Relaxed structures from a DFT study of NHNH adsorbed on Ru(0001) precovered with 11.8 O per nm²

They can include metastable forms and reference structures, such as a clean host or a free molecule. Learned potentials proposed many of the starting structures, and made any amorphous part.

A slab (H2N2O12Ru64), relaxed in rev-vdW-DF2 with the first 32 atoms held:
80
Lattice="10.8425 0 0 -5.4212 9.3898 0 0 0 22.5" pbc="T T F"
Ru 0 1.565 6
Ru 2.711 1.565 6
Ru 5.421 1.565 6
Ru 8.132 1.565 6
Ru -1.355 3.912 6
Ru 1.355 3.912 6
Ru 4.066 3.912 6
Ru 6.777 3.912 6
Ru -2.711 6.26 6
Ru 0 6.26 6
Ru 2.711 6.26 6
Ru 5.421 6.26 6
Ru -4.066 8.607 6
Ru -1.355 8.607 6
Ru 1.355 8.607 6
Ru 4.066 8.607 6
Ru 1.355 0.783 8.138
Ru 4.066 0.783 8.138
Ru 6.777 0.783 8.138
Ru 9.487 0.783 8.138
Ru 0 3.13 8.138
Ru 2.711 3.13 8.138
Ru 5.421 3.13 8.138
Ru 8.132 3.13 8.138
Ru -1.355 5.477 8.138
Ru 1.355 5.477 8.138
Ru 4.066 5.477 8.138
Ru 6.777 5.477 8.138
Ru -2.711 7.825 8.138
Ru 0 7.825 8.138
Ru 2.711 7.825 8.138
Ru 5.421 7.825 8.138
Ru 4.07 3.912 10.246
Ru 6.766 3.927 10.24
Ru -2.728 6.282 10.234
Ru 2.719 6.284 10.238
Ru -0.003 1.544 10.257
Ru 8.139 1.549 10.257
Ru 2.7 1.561 10.263
Ru 5.415 1.569 10.291
Ru -1.352 3.923 10.272
Ru 1.355 3.933 10.292
Ru 0 6.255 10.286
Ru 5.424 6.26 10.3
Ru -4.046 8.614 10.266
Ru -1.377 8.604 10.269
Ru 1.373 8.601 10.267
Ru 4.045 8.617 10.263
Ru 2.697 3.128 12.415
Ru 8.124 3.119 12.379
Ru -0.02 3.205 12.414
Ru -1.309 5.407 12.436
Ru 4.093 5.475 12.387
Ru 6.77 5.481 12.405
Ru -0.002 7.811 12.41
Ru 5.424 7.796 12.409
Ru 1.357 0.816 12.482
Ru 4.047 0.779 12.491
Ru 6.784 0.772 12.485
Ru 9.481 0.808 12.481
Ru 5.418 3.166 12.466
Ru 1.315 5.451 12.5
Ru -2.705 7.792 12.468
Ru 2.722 7.815 12.461
O -2.694 6.2 13.645
O 2.777 6.23 13.63
O 2.679 1.626 13.709
O 5.42 1.581 13.666
O 8.153 1.631 13.695
O 0.002 1.657 13.669
O 4.029 3.965 13.664
O 6.818 3.961 13.66
O -1.332 8.534 13.68
O 1.336 8.535 13.677
O -4.095 8.551 13.665
O 4.108 8.56 13.671
N -0.495 4.42 14.052
N 0.613 5.137 14.399
H -1.048 4.023 14.829
H 1.231 4.625 15.052

A slab (H2N2O12Ru64), relaxed in rev-vdW-DF2 with the first 32 atoms held:
80
Lattice="10.8425 0 0 -5.4212 9.3898 0 0 0 22.5" pbc="T T F"
Ru 0 1.565 6
Ru 2.711 1.565 6
Ru 5.421 1.565 6
Ru 8.132 1.565 6
Ru -1.355 3.912 6
Ru 1.355 3.912 6
Ru 4.066 3.912 6
Ru 6.777 3.912 6
Ru -2.711 6.26 6
Ru 0 6.26 6
Ru 2.711 6.26 6
Ru 5.421 6.26 6
Ru -4.066 8.607 6
Ru -1.355 8.607 6
Ru 1.355 8.607 6
Ru 4.066 8.607 6
Ru 1.355 0.783 8.138
Ru 4.066 0.783 8.138
Ru 6.777 0.783 8.138
Ru 9.487 0.783 8.138
Ru 0 3.13 8.138
Ru 2.711 3.13 8.138
Ru 5.421 3.13 8.138
Ru 8.132 3.13 8.138
Ru -1.355 5.477 8.138
Ru 1.355 5.477 8.138
Ru 4.066 5.477 8.138
Ru 6.777 5.477 8.138
Ru -2.711 7.825 8.138
Ru 0 7.825 8.138
Ru 2.711 7.825 8.138
Ru 5.421 7.825 8.138
Ru 5.427 1.564 10.247
Ru -0.012 6.254 10.246
Ru 5.416 6.265 10.247
Ru -4.076 8.629 10.243
Ru 0.006 1.559 10.261
Ru 2.69 1.569 10.266
Ru 8.114 1.572 10.258
Ru -1.372 3.918 10.291
Ru 1.357 3.913 10.256
Ru 4.052 3.916 10.262
Ru 6.775 3.914 10.281
Ru 2.702 6.245 10.262
Ru -2.711 6.257 10.273
Ru -1.354 8.604 10.302
Ru 1.334 8.628 10.262
Ru 4.074 8.625 10.265
Ru 2.74 7.813 12.315
Ru 9.474 0.738 12.405
Ru 4.071 0.754 12.401
Ru 1.4 5.481 12.402
Ru 4.02 5.528 12.399
Ru -2.694 7.842 12.424
Ru 5.37 7.832 12.407
Ru 6.742 0.729 12.49
Ru 1.342 0.759 12.461
Ru -0.001 3.13 12.491
Ru 8.119 3.118 12.505
Ru 2.7 3.155 12.476
Ru 5.415 3.157 12.492
Ru -1.36 5.508 12.472
Ru 6.771 5.486 12.515
Ru 0.034 7.87 12.456
O 0.062 6.297 13.63
O -4.087 8.574 13.649
O -0.04 1.492 13.671
O 2.734 1.51 13.654
O 5.369 1.531 13.688
O 8.151 1.467 13.683
O -1.357 3.93 13.684
O 6.767 3.91 13.725
O 1.375 3.966 13.699
O 4.031 3.999 13.665
O -2.675 6.345 13.698
O 5.296 6.333 13.677
N 1.076 8.694 14.065
N 2.209 8.014 14.28
H 0.639 9.157 14.881
H 2.765 8.356 15.075

A slab (H2N2O12Ru64), relaxed in rev-vdW-DF2 with the first 32 atoms held:
80
Lattice="10.8425 0 0 -5.4212 9.3898 0 0 0 22.5" pbc="T T F"
Ru 0 1.565 6
Ru 2.711 1.565 6
Ru 5.421 1.565 6
Ru 8.132 1.565 6
Ru -1.355 3.912 6
Ru 1.355 3.912 6
Ru 4.066 3.912 6
Ru 6.777 3.912 6
Ru -2.711 6.26 6
Ru 0 6.26 6
Ru 2.711 6.26 6
Ru 5.421 6.26 6
Ru -4.066 8.607 6
Ru -1.355 8.607 6
Ru 1.355 8.607 6
Ru 4.066 8.607 6
Ru 1.355 0.783 8.138
Ru 4.066 0.783 8.138
Ru 6.777 0.783 8.138
Ru 9.487 0.783 8.138
Ru 0 3.13 8.138
Ru 2.711 3.13 8.138
Ru 5.421 3.13 8.138
Ru 8.132 3.13 8.138
Ru -1.355 5.477 8.138
Ru 1.355 5.477 8.138
Ru 4.066 5.477 8.138
Ru 6.777 5.477 8.138
Ru -2.711 7.825 8.138
Ru 0 7.825 8.138
Ru 2.711 7.825 8.138
Ru 5.421 7.825 8.138
Ru 2.713 1.562 10.249
Ru 6.771 3.897 10.25
Ru -0.004 6.266 10.247
Ru -0.012 1.56 10.272
Ru 5.419 1.576 10.262
Ru 8.135 1.572 10.282
Ru -1.367 3.911 10.267
Ru 1.35 3.915 10.29
Ru 4.08 3.898 10.267
Ru -2.713 6.259 10.253
Ru 2.703 6.283 10.268
Ru 5.421 6.27 10.285
Ru -4.08 8.613 10.257
Ru -1.343 8.623 10.266
Ru 1.36 8.61 10.26
Ru 4.047 8.624 10.257
Ru -2.703 7.822 12.325
Ru 1.384 0.746 12.405
Ru 4.056 0.74 12.412
Ru -1.371 5.525 12.397
Ru 4.07 5.479 12.397
Ru 6.775 5.559 12.42
Ru -0.044 7.838 12.409
Ru 5.505 7.769 12.445
Ru 6.754 0.774 12.469
Ru 9.518 0.765 12.478
Ru -0.003 3.131 12.491
Ru 2.714 3.118 12.499
Ru 5.428 3.16 12.484
Ru 8.125 3.178 12.479
Ru 1.348 5.487 12.502
Ru 2.735 7.814 12.476
O 2.721 1.432 13.68
O 0.056 1.498 13.673
O 5.375 1.525 13.67
O 8.133 1.57 13.667
O 1.348 3.908 13.701
O -1.386 4.003 13.673
O 4.097 3.972 13.684
O 6.782 4.026 13.687
O -0.116 6.34 13.687
O 2.779 6.26 13.682
O 1.298 8.589 13.664
O 4.16 8.56 13.665
N 6.502 6.902 14.051
N -3.182 7.591 14.302
H 6.008 6.533 14.88
H -2.571 7.092 14.969

A slab (H2N2O12Ru64), relaxed in rev-vdW-DF2 with the first 32 atoms held:
80
Lattice="10.8425 0 0 -5.4212 9.3898 0 0 0 22.5" pbc="T T F"
Ru 0 1.565 6
Ru 2.711 1.565 6
Ru 5.421 1.565 6
Ru 8.132 1.565 6
Ru -1.355 3.912 6
Ru 1.355 3.912 6
Ru 4.066 3.912 6
Ru 6.777 3.912 6
Ru -2.711 6.26 6
Ru 0 6.26 6
Ru 2.711 6.26 6
Ru 5.421 6.26 6
Ru -4.066 8.607 6
Ru -1.355 8.607 6
Ru 1.355 8.607 6
Ru 4.066 8.607 6
Ru 1.355 0.783 8.138
Ru 4.066 0.783 8.138
Ru 6.777 0.783 8.138
Ru 9.487 0.783 8.138
Ru 0 3.13 8.138
Ru 2.711 3.13 8.138
Ru 5.421 3.13 8.138
Ru 8.132 3.13 8.138
Ru -1.355 5.477 8.138
Ru 1.355 5.477 8.138
Ru 4.066 5.477 8.138
Ru 6.777 5.477 8.138
Ru -2.711 7.825 8.138
Ru 0 7.825 8.138
Ru 2.711 7.825 8.138
Ru 5.421 7.825 8.138
Ru 4.062 3.925 10.245
Ru -2.722 6.272 10.237
Ru -0.004 6.267 10.249
Ru -4.069 8.603 10.244
Ru -0.007 1.564 10.263
Ru 2.705 1.564 10.292
Ru 5.433 1.558 10.265
Ru 8.117 1.559 10.266
Ru -1.376 3.879 10.278
Ru 1.36 3.919 10.264
Ru 6.792 3.904 10.272
Ru 2.703 6.267 10.263
Ru 5.402 6.268 10.276
Ru -1.353 8.612 10.262
Ru 1.347 8.608 10.279
Ru 4.054 8.608 10.263
Ru -1.36 5.481 12.29
Ru -0.012 3.139 12.411
Ru 5.425 3.176 12.372
Ru 4.108 5.49 12.411
Ru 6.791 5.497 12.363
Ru -2.739 7.789 12.399
Ru 5.439 7.784 12.401
Ru 1.356 0.773 12.506
Ru 4.07 0.788 12.486
Ru 6.772 0.8 12.482
Ru 9.493 0.81 12.467
Ru 2.724 3.143 12.506
Ru 1.321 5.472 12.487
Ru -0.03 7.8 12.486
Ru 2.722 7.811 12.472
Ru 8.132 3.258 12.573
O -0.03 1.621 13.684
O 2.723 1.564 13.705
O 8.143 1.614 13.675
O 5.453 1.66 13.665
O 1.29 3.913 13.685
O 4.191 3.992 13.687
O -0.149 6.182 13.686
O 2.772 6.24 13.671
O -4.074 8.466 13.689
O -1.415 8.547 13.669
O 1.353 8.598 13.687
O 4.116 8.568 13.654
N 7.072 5.141 14.319
N 7.75 4.049 14.381
H 6.774 5.58 15.202
H 7.918 3.608 15.299
